Relaxed structures: P21/m MoTe2(001) on Fm-3m Cu(110)

4 cells of MoTe2(001) on 10 of Cu(110), with [1-10] along [001]; the film is strained by +3.8% and −2.0% in the plane and −1.4% along its normal. The learned potential PET-MAD placed the film on the substrate, for up to three pairs of terminations. DFT then relaxed up to 6 Å on each side of the interface, with the rest of the substrate held and the rest of the film rigid, and the same atoms of each slab alone.

The interface (100 Cu, 16 Mo and 32 Te atoms), relaxed in r2SCAN+rVV10:
148
Lattice="0 7.1388 0 -12.6197 0 0 0 0 38.4" pbc="T T F"
Cu -11.354 1.783 7.191
Cu -8.83 1.783 7.191
Cu -6.306 1.783 7.191
Cu -3.782 1.783 7.191
Cu -1.258 1.783 7.191
Cu -11.354 5.352 7.191
Cu -8.83 5.352 7.191
Cu -6.306 5.352 7.191
Cu -3.782 5.352 7.191
Cu -1.258 5.352 7.191
Cu -12.616 3.568 8.326
Cu -10.092 3.568 8.326
Cu -7.568 3.568 8.326
Cu -5.044 3.568 8.326
Cu -2.52 3.568 8.326
Cu -12.616 7.137 8.326
Cu -10.092 7.137 8.326
Cu -7.568 7.137 8.326
Cu -5.044 7.137 8.326
Cu -2.52 7.137 8.326
Cu -11.353 1.785 9.623
Cu -8.829 1.785 9.623
Cu -6.305 1.785 9.623
Cu -3.781 1.785 9.623
Cu -1.257 1.785 9.623
Cu -11.353 5.354 9.623
Cu -8.829 5.354 9.623
Cu -6.305 5.354 9.623
Cu -3.781 5.354 9.623
Cu -1.257 5.354 9.623
Cu -12.618 0 10.858
Cu -10.094 0 10.858
Cu -7.57 0 10.858
Cu -5.046 0 10.858
Cu -2.523 0 10.858
Cu -12.618 3.569 10.858
Cu -10.094 3.569 10.858
Cu -7.57 3.569 10.858
Cu -5.046 3.569 10.858
Cu -2.523 3.569 10.858
Cu -11.358 1.785 12.097
Cu -8.834 1.785 12.097
Cu -6.31 1.785 12.097
Cu -3.786 1.785 12.097
Cu -1.262 1.785 12.097
Cu -11.358 5.354 12.097
Cu -8.834 5.354 12.097
Cu -6.31 5.354 12.097
Cu -3.786 5.354 12.097
Cu -1.262 5.354 12.097
Cu -12.618 0.006 13.369
Cu -10.097 0.006 13.362
Cu -2.527 0.001 13.374
Cu -10.097 3.565 13.37
Cu -7.57 3.577 13.374
Cu -5.045 3.574 13.377
Cu -2.528 3.567 13.357
Cu -0.01 3.563 13.373
Cu -7.574 7.131 13.369
Cu -5.053 7.135 13.374
Cu -11.373 1.795 14.637
Cu -8.828 1.798 14.617
Cu -6.308 1.787 14.616
Cu -3.798 1.77 14.622
Cu -1.267 1.771 14.633
Cu -11.372 5.343 14.604
Cu -8.848 5.343 14.625
Cu -3.788 5.369 14.633
Cu -1.26 5.364 14.608
Cu -6.302 5.35 14.65
Cu -2.536 3.565 15.824
Cu -12.603 0.003 15.911
Cu -10.104 0.012 15.851
Cu -2.531 0.002 15.915
Cu -10.117 3.559 15.909
Cu -7.559 3.58 15.914
Cu -5.04 3.571 15.925
Cu -0.024 3.559 15.925
Cu -7.582 7.129 15.879
Cu -5.075 7.133 15.938
Cu -3.788 1.744 17.148
Cu -8.857 1.812 17.114
Cu -6.335 1.789 17.128
Cu -11.326 5.333 17.112
Cu -8.832 5.319 17.133
Cu -1.28 5.37 17.093
Cu -1.25 1.75 17.168
Cu -11.38 1.811 17.213
Cu -6.323 5.35 17.23
Cu -3.836 5.384 17.167
Cu -2.523 3.587 18.167
Cu -10.098 7.128 18.237
Cu -7.612 0.05 18.296
Cu -7.61 3.512 18.421
Cu -5.073 3.45 18.396
Cu -10.058 3.567 18.438
Cu -12.601 3.746 18.436
Cu -0.009 6.978 18.398
Cu -2.548 7.091 18.409
Cu -5.101 0.137 18.498
Te -12.142 1.737 20.192
Te -5.784 5.293 20.192
Te -8.981 6.88 20.511
Te -2.672 3.337 20.58
Te -12.187 5.297 20.846
Te -5.785 1.708 20.863
Te -8.863 3.401 20.903
Te -2.554 6.996 20.993
Mo -10.996 0.362 22.235
Mo -1.18 1.915 22.311
Mo -4.679 3.924 22.274
Mo -7.496 5.464 22.264
Mo -11.292 3.132 22.387
Mo -4.958 6.673 22.421
Mo -7.961 1.146 22.463
Mo -1.68 4.741 22.537
Te -3.642 1.685 23.736
Te -9.953 5.267 23.682
Te -6.81 3.335 23.874
Te -0.465 6.925 23.903
Te -9.927 1.695 24.281
Te -3.641 5.247 24.36
Te -6.755 6.919 24.426
Te -0.401 3.376 24.451
Te -2 0.785 27.337
Te -5.155 2.569 27.337
Te -8.31 4.354 27.337
Te -11.465 6.139 27.337
Te -8.33 0.75 27.948
Te -11.485 2.535 27.948
Te -2.02 4.319 27.948
Te -5.175 6.104 27.948
Mo -0.124 0.423 29.27
Mo -3.279 2.208 29.27
Mo -6.434 3.992 29.27
Mo -9.589 5.777 29.27
Mo -5.996 1.18 29.481
Mo -9.151 2.965 29.481
Mo -12.306 4.75 29.481
Mo -2.841 6.534 29.481
Te -10.416 0.842 30.837
Te -0.952 2.627 30.837
Te -4.107 4.411 30.837
Te -7.262 6.196 30.837
Te -4.12 0.82 31.418
Te -7.275 2.605 31.418
Te -10.43 4.389 31.418
Te -0.966 6.174 31.418

The strained slab of P21/m MoTe2(001) alone (16 Mo and 32 Te atoms), relaxed in r2SCAN+rVV10:
48
Lattice="0 7.1388 0 -12.6197 0 0 0 0 24" pbc="T T F"
Te -12.267 1.487 6.487
Te -2.8 3.271 6.486
Te -5.957 5.056 6.488
Te -9.11 6.84 6.487
Te -5.927 1.516 7.07
Te -9.084 3.301 7.077
Te -12.237 5.086 7.069
Te -2.774 6.871 7.077
Mo -10.986 0.078 8.412
Mo -1.526 1.866 8.413
Mo -4.675 3.647 8.413
Mo -7.835 5.434 8.414
Mo -8.245 1.087 8.638
Mo -11.404 2.873 8.639
Mo -1.936 4.658 8.638
Mo -5.094 6.441 8.64
Te -3.839 1.435 9.938
Te -6.993 3.219 9.942
Te -10.15 5.005 9.938
Te -0.683 6.789 9.941
Te -10.125 1.46 10.562
Te -0.661 3.244 10.568
Te -3.815 5.029 10.563
Te -6.97 6.813 10.568
Te -2.309 0.452 13.399
Te -5.464 2.236 13.399
Te -8.619 4.021 13.399
Te -11.774 5.806 13.399
Te -8.639 0.417 14.009
Te -11.793 2.202 14.009
Te -2.329 3.987 14.009
Te -5.484 5.771 14.009
Mo -0.433 0.09 15.332
Mo -3.588 1.875 15.332
Mo -6.743 3.659 15.332
Mo -9.898 5.444 15.332
Mo -6.305 0.847 15.542
Mo -9.46 2.632 15.542
Mo -12.615 4.417 15.542
Mo -3.15 6.201 15.542
Te -10.725 0.509 16.898
Te -1.261 2.294 16.898
Te -4.415 4.078 16.898
Te -7.57 5.863 16.898
Te -4.429 0.487 17.479
Te -7.584 2.272 17.479
Te -10.739 4.056 17.479
Te -1.274 5.841 17.479

The interface (100 Cu, 16 Mo and 32 Te atoms), relaxed in r2SCAN+rVV10:
148
Lattice="0 7.1388 0 -12.6197 0 0 0 0 38.4" pbc="T T F"
Cu -11.354 1.783 7.189
Cu -8.83 1.783 7.189
Cu -6.306 1.783 7.189
Cu -3.782 1.783 7.189
Cu -1.258 1.783 7.189
Cu -11.354 5.352 7.189
Cu -8.83 5.352 7.189
Cu -6.306 5.352 7.189
Cu -3.782 5.352 7.189
Cu -1.258 5.352 7.189
Cu -12.616 3.568 8.324
Cu -10.092 3.568 8.324
Cu -7.568 3.568 8.324
Cu -5.044 3.568 8.324
Cu -2.52 3.568 8.324
Cu -12.616 7.137 8.324
Cu -10.092 7.137 8.324
Cu -7.568 7.137 8.324
Cu -5.044 7.137 8.324
Cu -2.52 7.137 8.324
Cu -11.353 1.785 9.621
Cu -8.829 1.785 9.621
Cu -6.305 1.785 9.621
Cu -3.781 1.785 9.621
Cu -1.257 1.785 9.621
Cu -11.353 5.354 9.621
Cu -8.829 5.354 9.621
Cu -6.305 5.354 9.621
Cu -3.781 5.354 9.621
Cu -1.257 5.354 9.621
Cu -12.618 0 10.857
Cu -10.094 0 10.857
Cu -7.57 0 10.857
Cu -5.046 0 10.857
Cu -2.523 0 10.857
Cu -12.618 3.569 10.857
Cu -10.094 3.569 10.857
Cu -7.57 3.569 10.857
Cu -5.046 3.569 10.857
Cu -2.523 3.569 10.857
Cu -11.358 1.785 12.095
Cu -8.834 1.785 12.095
Cu -6.31 1.785 12.095
Cu -3.786 1.785 12.095
Cu -1.262 1.785 12.095
Cu -11.358 5.354 12.095
Cu -8.834 5.354 12.095
Cu -6.31 5.354 12.095
Cu -3.786 5.354 12.095
Cu -1.262 5.354 12.095
Cu -7.572 -0.001 13.371
Cu -5.045 0.003 13.372
Cu -2.524 0.008 13.366
Cu -10.089 3.575 13.371
Cu -7.571 3.571 13.354
Cu -5.053 3.564 13.373
Cu -2.528 3.561 13.372
Cu -0.001 3.573 13.368
Cu -10.1 7.132 13.366
Cu -0.002 7.132 13.362
Cu -11.35 1.794 14.603
Cu -8.841 1.774 14.605
Cu -6.313 1.768 14.63
Cu -3.801 1.788 14.646
Cu -1.253 1.794 14.624
Cu -11.349 5.343 14.637
Cu -1.273 5.34 14.615
Cu -8.833 5.366 14.63
Cu -6.303 5.368 14.618
Cu -3.794 5.35 14.611
Cu -7.568 3.571 15.821
Cu -5.03 0.006 15.935
Cu -2.522 0.009 15.87
Cu -12.607 3.577 15.909
Cu -10.082 3.577 15.923
Cu -5.065 3.566 15.919
Cu -2.544 3.555 15.91
Cu -10.12 7.134 15.905
Cu -7.573 7.136 15.912
Cu 0 7.125 15.857
Cu -11.401 1.801 17.113
Cu -8.828 1.767 17.091
Cu -1.271 1.818 17.136
Cu -3.771 5.347 17.119
Cu -1.246 5.325 17.111
Cu -6.321 5.392 17.141
Cu -6.272 1.753 17.167
Cu -3.784 1.788 17.224
Cu -11.347 5.325 17.212
Cu -8.858 5.386 17.159
Cu -7.586 3.552 18.163
Cu -0.009 0.006 18.253
Cu -2.498 7.085 18.278
Cu -7.567 0.042 18.405
Cu -10.099 0.15 18.389
Cu -10.127 3.39 18.433
Cu -2.494 3.627 18.414
Cu -0.046 3.57 18.444
Cu -5.032 3.693 18.39
Cu -5.008 6.991 18.494
Te -4.4 1.845 20.195
Te -10.665 5.405 20.18
Te -1.204 0.259 20.506
Te -7.51 3.802 20.579
Te -10.614 1.841 20.837
Te -1.324 3.735 20.899
Te -4.402 5.427 20.86
Te -7.63 0.141 20.989
Mo -11.809 6.776 22.23
Mo -2.688 1.672 22.264
Mo -5.505 3.212 22.276
Mo -9.008 5.222 22.305
Mo -5.226 0.462 22.417
Mo -11.513 4.006 22.376
Mo -8.503 2.394 22.531
Mo -2.224 5.989 22.458
Te -0.229 1.87 23.679
Te -6.545 5.45 23.734
Te -9.718 0.212 23.899
Te -3.372 3.801 23.875
Te -0.259 5.435 24.274
Te -3.434 0.208 24.421
Te -6.547 1.879 24.357
Te -9.791 3.754 24.442
Te -11.479 0.727 27.318
Te -2.015 2.511 27.318
Te -5.17 4.296 27.318
Te -8.325 6.081 27.318
Te -5.155 0.753 27.926
Te -8.31 2.538 27.926
Te -11.465 4.323 27.926
Te -2 6.107 27.926
Mo -0.737 1.085 29.247
Mo -3.892 2.869 29.247
Mo -7.047 4.654 29.247
Mo -10.202 6.439 29.247
Mo -7.476 0.328 29.462
Mo -10.631 2.113 29.462
Mo -1.166 3.898 29.462
Mo -4.321 5.682 29.462
Te -3.059 0.66 30.815
Te -6.215 2.444 30.815
Te -9.369 4.229 30.815
Te -12.524 6.014 30.815
Te -9.354 0.682 31.398
Te -12.509 2.466 31.398
Te -3.044 4.251 31.398
Te -6.199 6.036 31.398

The strained slab of P21/m MoTe2(001) alone (16 Mo and 32 Te atoms), relaxed in r2SCAN+rVV10:
48
Lattice="0 7.1388 0 -12.6197 0 0 0 0 25.6" pbc="T T F"
Te -4.462 1.727 7.278
Te -7.617 3.5 7.274
Te -10.782 5.305 7.295
Te -1.314 7.089 7.282
Te -10.812 1.701 7.879
Te -1.343 3.482 7.864
Te -4.495 5.259 7.861
Te -7.65 7.035 7.852
Mo -2.593 1.351 9.212
Mo -5.74 3.126 9.206
Mo -8.889 4.903 9.203
Mo -12.07 6.717 9.216
Mo -5.325 0.33 9.425
Mo -8.469 2.103 9.423
Mo -11.655 3.92 9.437
Mo -2.181 5.695 9.43
Te -3.429 3.562 10.742
Te -6.58 5.34 10.737
Te -9.732 7.122 10.73
Te -0.276 1.788 10.754
Te -9.765 3.516 11.344
Te -6.608 1.734 11.358
Te -0.31 5.322 11.366
Te -3.462 7.095 11.36
Te -11.425 0.678 14.222
Te -1.96 2.463 14.222
Te -5.115 4.247 14.222
Te -8.27 6.032 14.222
Te -5.1 0.705 14.83
Te -8.255 2.489 14.83
Te -11.41 4.274 14.83
Te -1.945 6.059 14.83
Mo -0.682 1.036 16.151
Mo -3.837 2.821 16.151
Mo -6.992 4.605 16.151
Mo -10.147 6.39 16.151
Mo -7.421 0.28 16.366
Mo -10.576 2.064 16.366
Mo -1.111 3.849 16.366
Mo -4.266 5.634 16.366
Te -3.005 0.611 17.719
Te -6.16 2.396 17.719
Te -9.315 4.18 17.719
Te -12.47 5.965 17.719
Te -9.299 0.633 18.302
Te -12.454 2.418 18.302
Te -2.989 4.202 18.302
Te -6.144 5.987 18.302
